Relaxed structures: P63/mcm Ta5N6(0001) on P-3m1 La2O3(0001)

4 cells of Ta5N6(0001) on 7 of La2O3(0001), with [1-210] along [5-4-10]; the film is strained by +0.3% and +0.3% in the plane and −0.2% along its normal. The learned potential PET-MAD placed the film on the substrate, for up to three pairs of terminations. DFT then relaxed up to 6 Å on each side of the interface, with the rest of the substrate held and the rest of the film rigid, and the same atoms of each slab alone.

The strained slab of P63/mcm Ta5N6(0001) alone (72 N and 60 Ta atoms), relaxed in r2SCAN+rVV10:
132
Lattice="-1.9621 10.1951 0 -7.8482 -6.7967 0 0 0 28" pbc="T T F"
Ta -4.717 -2.805 6.586
Ta -0.793 0.594 6.586
Ta -5.699 2.293 6.586
Ta -1.774 5.691 6.586
N -7.378 -5.086 7.494
N -6.316 -2.268 7.497
N -3.454 -1.687 7.494
N -8.359 0.012 7.494
N -5.365 0.64 7.495
N -2.392 1.13 7.497
N -7.297 2.829 7.497
N -4.435 3.41 7.494
N -1.441 4.039 7.495
N -6.346 5.738 7.495
N -3.373 6.227 7.497
N -2.422 9.136 7.495
Ta -6.065 -3.998 8.831
Ta -7.918 -1.674 8.832
Ta -5.078 -1.042 8.831
Ta -2.141 -0.599 8.831
Ta -7.046 1.1 8.831
Ta -3.994 1.725 8.832
Ta -1.154 2.357 8.831
Ta -8.899 3.424 8.832
Ta -6.059 4.056 8.831
Ta -3.122 4.498 8.831
Ta -4.975 6.822 8.832
Ta -2.135 7.454 8.831
N -7.372 -5.076 10.164
N -6.331 -2.269 10.163
N -3.448 -1.677 10.164
N -8.353 0.022 10.164
N -5.359 0.632 10.163
N -2.407 1.13 10.163
N -7.312 2.829 10.163
N -4.429 3.42 10.164
N -1.435 4.03 10.163
N -6.34 5.729 10.163
N -3.388 6.227 10.163
N -2.416 9.128 10.163
Ta -7.668 -3.37 11.424
Ta -4.72 -2.802 11.383
Ta -3.744 0.029 11.424
Ta -0.796 0.596 11.383
Ta -8.649 1.728 11.424
Ta -5.701 2.296 11.383
Ta -4.725 5.126 11.424
Ta -1.777 5.694 11.383
N -6.037 -3.897 12.664
N -8.022 -1.698 12.665
N -5.011 -1.119 12.663
N -2.113 -0.499 12.664
N -7.018 1.2 12.664
N -4.098 1.701 12.665
N -1.087 2.279 12.663
N -9.003 3.4 12.665
N -5.992 3.978 12.663
N -3.094 4.598 12.664
N -5.079 6.798 12.665
N -2.068 7.377 12.663
Ta -7.289 -5.086 14.001
Ta -6.366 -2.188 14.001
Ta -3.365 -1.688 14.001
Ta -8.27 0.011 14.001
Ta -5.413 0.56 14
Ta -2.442 1.21 14.001
Ta -7.347 2.909 14.001
Ta -4.346 3.41 14.001
Ta -1.489 3.958 14
Ta -6.394 5.657 14
Ta -3.423 6.308 14.001
Ta -2.47 9.056 14
N -6.037 -3.898 15.335
N -8.024 -1.698 15.335
N -5.011 -1.119 15.337
N -2.112 -0.5 15.335
N -7.018 1.2 15.335
N -4.1 1.701 15.335
N -1.087 2.28 15.337
N -9.005 3.4 15.335
N -5.992 3.979 15.337
N -3.093 4.598 15.335
N -5.081 6.798 15.335
N -2.067 7.377 15.337
Ta -7.664 -3.372 16.626
Ta -4.722 -2.805 16.611
Ta -3.74 0.026 16.626
Ta -0.798 0.593 16.611
Ta -8.645 1.726 16.626
Ta -5.703 2.292 16.611
Ta -4.721 5.124 16.626
Ta -1.779 5.691 16.611
N -7.365 -5.077 17.872
N -6.336 -2.256 17.872
N -3.441 -1.679 17.872
N -8.346 0.02 17.872
N -5.37 0.62 17.872
N -2.412 1.142 17.872
N -7.317 2.841 17.872
N -4.422 3.419 17.872
N -1.446 4.019 17.872
N -6.351 5.718 17.872
N -3.393 6.24 17.872
N -2.427 9.116 17.872
Ta -6.064 -3.986 19.19
Ta -7.931 -1.676 19.189
Ta -5.075 -1.051 19.19
Ta -2.139 -0.588 19.19
Ta -7.045 1.112 19.19
Ta -4.007 1.723 19.189
Ta -1.151 2.347 19.19
Ta -8.912 3.422 19.189
Ta -6.056 4.046 19.19
Ta -3.12 4.51 19.19
Ta -4.988 6.82 19.189
Ta -2.132 7.445 19.19
N -7.388 -5.099 20.537
N -6.302 -2.265 20.544
N -3.463 -1.701 20.537
N -8.369 -0.002 20.537
N -5.373 0.654 20.537
N -2.378 1.134 20.544
N -7.283 2.833 20.544
N -4.445 3.397 20.537
N -1.449 4.052 20.537
N -6.354 5.751 20.537
N -3.359 6.231 20.544
N -2.43 9.149 20.537
Ta -4.719 -2.805 21.446
Ta -0.795 0.593 21.446
Ta -5.7 2.292 21.446
Ta -1.776 5.691 21.446
